Relaxed structures: Pm-3m Sr3SnO(100) on Pnma IrGe(001)

3 cells of Sr3SnO(100) on 4 of IrGe(001), with [011] along [010]; the film is strained by +2.2% and −2.1% in the plane and +0.1% along its normal. The learned potential PET-MAD placed the film on the substrate, for up to three pairs of terminations. DFT then relaxed up to 6 Å on each side of the interface, with the rest of the substrate held and the rest of the film rigid, and the same atoms of each slab alone.

The interface (32 Ge, 32 Ir, 9 O, 9 Sn and 27 Sr atoms), relaxed in r2SCAN+rVV10:
109
Lattice="-7.1016 0 0 -3.5508 -11.1195 0 0 0 40.32" pbc="T T F"
Ge -9.763 -9.455 6.857
Ge -6.212 -9.455 6.857
Ge -6.212 -3.895 6.857
Ge -2.662 -3.895 6.857
Ir -7.991 -11.098 7.563
Ir -4.441 -11.098 7.563
Ir -7.991 -5.538 7.563
Ir -4.441 -5.538 7.563
Ir -7.989 -8.296 7.999
Ir -4.438 -8.296 7.999
Ir -4.438 -2.736 7.999
Ir -0.887 -2.736 7.999
Ge -6.214 -6.641 8.824
Ge -2.663 -6.641 8.824
Ge -6.214 -1.081 8.824
Ge -2.663 -1.081 8.824
Ge -7.99 -10.025 9.797
Ge -4.439 -10.025 9.797
Ge -7.99 -4.465 9.797
Ge -4.439 -4.465 9.797
Ir -6.216 -8.337 10.608
Ir -2.665 -8.337 10.608
Ir -6.216 -2.777 10.608
Ir -2.665 -2.777 10.608
Ir -9.765 -11.114 11.126
Ir -6.215 -11.114 11.126
Ir -6.215 -5.554 11.126
Ir -2.664 -5.554 11.126
Ge -7.989 -7.277 11.958
Ge -4.439 -7.277 11.958
Ge -4.439 -1.717 11.958
Ge -0.888 -1.717 11.958
Ge -9.765 -9.402 12.931
Ge -6.214 -9.402 12.931
Ge -6.214 -3.842 12.931
Ge -2.663 -3.842 12.931
Ir -4.44 -11.111 13.797
Ir -7.988 -5.529 13.795
Ir -4.442 -5.542 13.786
Ir -4.439 0.001 13.79
Ir -4.44 -8.3 14.226
Ir -0.889 -2.745 14.207
Ir -7.99 -8.373 14.277
Ir -4.44 -2.818 14.29
Ge -6.245 -6.71 15.029
Ge -2.635 -6.707 15.025
Ge -6.198 -1.144 15.07
Ge -2.681 -1.144 15.071
Ge -4.446 -9.714 16.131
Ge -7.995 -10.125 16.165
Ge -4.444 -4.595 16.163
Ge -7.997 -4.058 16.204
Ir -9.635 -8.348 16.917
Ir -6.353 -8.347 16.924
Ir -5.947 -2.8 16.977
Ir -2.94 -2.799 16.978
Ir -6.444 -5.588 17.22
Ir -2.446 -5.591 17.22
Ir -6.491 -0.059 17.26
Ir -2.402 -0.058 17.261
Ge -0.893 -1.976 18.016
Ge -4.443 -7.144 18.051
Ge -4.446 -1.073 18.098
Ge -7.996 -7.18 18.28
Sr -9.835 -9.282 20.013
Sr -6.151 -9.27 20.029
O -7.997 -7.301 20.198
Sr -6.141 -5.207 20.177
Sr -2.748 -5.211 20.183
Sr -2.67 -1.675 20.549
Sr -6.22 -1.677 20.553
O -4.444 -10.909 20.667
O -4.444 -3.54 20.689
Sr -7.998 -7.284 22.783
Sn -4.448 -7.224 22.931
Sn -7.997 -10.897 22.962
Sr -4.444 -10.774 22.985
Sn -7.995 -3.583 22.957
Sr -4.445 -3.635 23.015
O -4.446 -10.943 25.518
Sr -9.772 -9.09 25.518
Sr -6.221 -9.09 25.518
O -7.996 -7.237 25.518
Sr -6.221 -5.383 25.518
Sr -2.67 -5.383 25.518
O -4.446 -3.53 25.518
Sr -6.221 -1.677 25.518
Sr -2.67 -1.677 25.518
Sn -7.996 -10.943 28.087
Sr -4.446 -10.943 28.087
Sr -7.996 -7.237 28.087
Sn -4.446 -7.237 28.087
Sn -7.996 -3.53 28.087
Sr -4.446 -3.53 28.087
O -4.445 -10.944 30.717
Sr -9.773 -9.089 30.687
Sr -6.22 -9.087 30.685
O -7.995 -7.237 30.717
Sr -6.222 -5.383 30.687
Sr -2.669 -5.38 30.685
O -4.445 -3.531 30.717
Sr -6.22 -1.673 30.685
Sr -2.671 -1.677 30.687
Sn -7.997 -10.943 33.069
Sn -4.447 -7.237 33.069
Sn -7.997 -3.53 33.069
Sr -4.447 -10.944 33.427
Sr -7.998 -7.238 33.427
Sr -4.447 -3.531 33.427

The strained slab of Pm-3m Sr3SnO(100) alone (9 O, 9 Sn and 27 Sr atoms), relaxed in r2SCAN+rVV10:
45
Lattice="-7.1016 0 0 -3.5508 -11.1195 0 0 0 26.88" pbc="T T F"
Sr -9.774 -9.078 6.899
Sr -6.225 -9.078 6.898
Sr -6.223 -5.371 6.899
Sr -2.674 -5.372 6.898
Sr -6.225 -1.665 6.898
Sr -2.673 -1.665 6.899
O -4.449 -10.933 7.072
O -7.999 -7.226 7.072
O -4.449 -3.52 7.072
Sn -7.999 -10.931 9.444
Sn -4.448 -7.224 9.444
Sn -7.999 -3.518 9.444
Sr -4.448 -10.93 9.504
Sr -7.999 -7.223 9.504
Sr -4.448 -3.517 9.504
O -4.447 -10.928 12.075
Sr -9.774 -9.075 12.075
Sr -6.223 -9.075 12.075
O -7.998 -7.222 12.075
Sr -6.223 -5.369 12.075
Sr -2.672 -5.369 12.075
O -4.447 -3.515 12.075
Sr -6.223 -1.662 12.075
Sr -2.672 -1.662 12.075
Sn -7.998 -10.928 14.644
Sr -4.447 -10.928 14.644
Sr -7.998 -7.222 14.644
Sn -4.447 -7.222 14.644
Sn -7.998 -3.515 14.644
Sr -4.447 -3.515 14.644
Sr -9.774 -9.075 17.245
Sr -6.222 -9.072 17.243
Sr -6.224 -5.369 17.245
Sr -2.671 -5.366 17.243
Sr -6.222 -1.659 17.243
Sr -2.673 -1.662 17.245
O -4.447 -10.929 17.275
O -7.997 -7.223 17.275
O -4.447 -3.516 17.275
Sn -7.999 -10.929 19.626
Sn -4.449 -7.222 19.626
Sn -7.999 -3.516 19.626
Sr -4.449 -10.93 19.985
Sr -8 -7.223 19.985
Sr -4.449 -3.517 19.985

The interface (32 Ge, 32 Ir, 9 O, 9 Sn and 27 Sr atoms), relaxed in r2SCAN+rVV10:
109
Lattice="-7.1016 0 0 -3.5508 -11.1195 0 0 0 40.32" pbc="T T F"
Ge -9.763 -9.455 7.155
Ge -6.212 -9.455 7.155
Ge -6.212 -3.895 7.155
Ge -2.662 -3.895 7.155
Ir -7.991 -11.098 7.86
Ir -4.441 -11.098 7.86
Ir -7.991 -5.538 7.86
Ir -4.441 -5.538 7.86
Ir -7.989 -8.296 8.297
Ir -4.438 -8.296 8.297
Ir -4.438 -2.736 8.297
Ir -0.887 -2.736 8.297
Ge -6.214 -6.641 9.121
Ge -2.663 -6.641 9.121
Ge -6.214 -1.081 9.121
Ge -2.663 -1.081 9.121
Ge -7.99 -10.025 10.095
Ge -4.439 -10.025 10.095
Ge -7.99 -4.465 10.095
Ge -4.439 -4.465 10.095
Ir -6.216 -8.337 10.906
Ir -2.665 -8.337 10.906
Ir -6.216 -2.777 10.906
Ir -2.665 -2.777 10.906
Ir -9.765 -11.114 11.424
Ir -6.215 -11.114 11.424
Ir -6.215 -5.554 11.424
Ir -2.664 -5.554 11.424
Ge -7.989 -7.277 12.256
Ge -4.439 -7.277 12.256
Ge -4.439 -1.717 12.256
Ge -0.888 -1.717 12.256
Ge -9.765 -9.402 13.228
Ge -6.214 -9.402 13.228
Ge -6.214 -3.842 13.228
Ge -2.663 -3.842 13.228
Ir -4.487 -0.001 14.028
Ir -4.416 -11.109 14.104
Ir -7.972 -5.554 14.064
Ir -4.434 -5.559 14.095
Ir -7.973 -8.325 14.531
Ir -4.451 -2.758 14.535
Ir -4.46 -8.372 14.604
Ir -7.973 -2.793 14.566
Ge -2.656 -6.76 15.274
Ge -6.197 -6.632 15.414
Ge -6.247 -1.188 15.394
Ge -2.668 -1.025 15.36
Ge -7.946 -10.021 16.243
Ge -7.975 -4.585 16.38
Ge -4.644 -4.191 16.441
Ge -4.567 -9.961 16.55
Ir -2.529 -2.807 17.015
Ir -9.562 -8.395 17.245
Ir -6.396 -8.31 17.193
Ir -2.906 -5.576 17.363
Ir -6.561 -2.836 17.43
Ir -9.726 -11.115 17.505
Ir -6.561 -11.075 17.876
Ir -6.079 -5.567 17.931
Ge -4.392 -7.326 18.216
Ge -4.411 -1.967 18.245
Ge -1.074 -1.271 18.331
Ge -8.108 -6.805 18.395
Sr -2.126 -4.066 19.861
Sn -5.775 -3.907 20.037
Sr -6.275 -8.515 20.222
Sn -2.601 -8.062 20.392
Sr -5.902 -0.346 20.38
Sn -2.343 -0.561 20.708
Sr -4.295 -6.047 22.621
Sr -7.849 -6.156 22.795
Sr -4.185 -2.474 22.807
O -6.036 -7.957 22.864
O -2.427 -4.301 22.891
Sr -7.747 -2.426 22.89
Sr -4.165 -9.768 22.97
O -5.946 -0.558 22.953
Sr -7.712 -9.891 23.055
Sn -9.53 -7.98 25.417
Sr -5.979 -7.98 25.417
Sn -5.979 -4.274 25.417
Sr -2.429 -4.274 25.417
Sr -5.979 -0.567 25.417
Sn -2.429 -0.567 25.417
Sr -7.755 -9.834 27.986
Sr -4.204 -9.834 27.986
O -5.979 -7.98 27.986
Sr -7.755 -6.127 27.986
Sr -4.204 -6.127 27.986
O -2.429 -4.274 27.986
Sr -7.755 -2.421 27.986
Sr -4.204 -2.421 27.986
O -5.979 -0.567 27.986
Sr -5.98 -7.983 30.562
Sr -2.429 -4.276 30.562
Sr -5.98 -0.57 30.562
Sn -9.528 -7.981 30.662
Sn -5.977 -4.274 30.662
Sn -2.426 -0.568 30.662
O -5.982 -7.988 32.992
O -2.431 -4.281 32.992
O -5.982 -0.575 32.992
Sr -7.755 -9.844 33.161
Sr -4.211 -9.842 33.165
Sr -7.761 -6.136 33.165
Sr -4.204 -6.137 33.161
Sr -7.755 -2.431 33.161
Sr -4.211 -2.429 33.165

The strained slab of Pm-3m Sr3SnO(100) alone (9 O, 9 Sn and 27 Sr atoms), relaxed in r2SCAN+rVV10:
45
Lattice="-7.1016 0 0 -3.5508 -11.1195 0 0 0 26.88" pbc="T T F"
Sr -5.98 -7.996 6.955
Sr -2.43 -4.29 6.954
Sr -5.98 -0.581 6.956
Sn -9.53 -7.995 7.367
Sn -5.981 -4.289 7.367
Sn -2.429 -0.582 7.367
Sr -7.755 -9.848 9.659
Sr -4.204 -9.848 9.658
O -5.98 -7.996 9.684
Sr -7.755 -6.142 9.657
Sr -4.204 -6.142 9.659
O -2.429 -4.289 9.685
Sr -7.755 -2.436 9.658
Sr -4.205 -2.436 9.657
O -5.98 -0.583 9.684
Sn -9.53 -7.996 12.242
Sr -5.98 -7.996 12.242
Sn -5.98 -4.289 12.242
Sr -2.429 -4.289 12.242
Sr -5.98 -0.583 12.242
Sn -2.429 -0.583 12.242
Sr -7.755 -9.849 14.81
Sr -4.204 -9.849 14.81
O -5.98 -7.996 14.81
Sr -7.755 -6.142 14.81
Sr -4.204 -6.142 14.81
O -2.429 -4.289 14.81
Sr -7.755 -2.436 14.81
Sr -4.204 -2.436 14.81
O -5.98 -0.583 14.81
Sr -5.98 -7.998 17.386
Sr -2.429 -4.292 17.386
Sr -5.98 -0.585 17.386
Sn -9.528 -7.996 17.487
Sn -5.977 -4.29 17.487
Sn -2.426 -0.583 17.487
O -5.982 -8.003 19.817
O -2.431 -4.296 19.817
O -5.982 -0.59 19.817
Sr -7.755 -9.859 19.986
Sr -4.211 -9.857 19.99
Sr -7.762 -6.151 19.99
Sr -4.204 -6.152 19.986
Sr -7.755 -2.446 19.986
Sr -4.211 -2.444 19.99
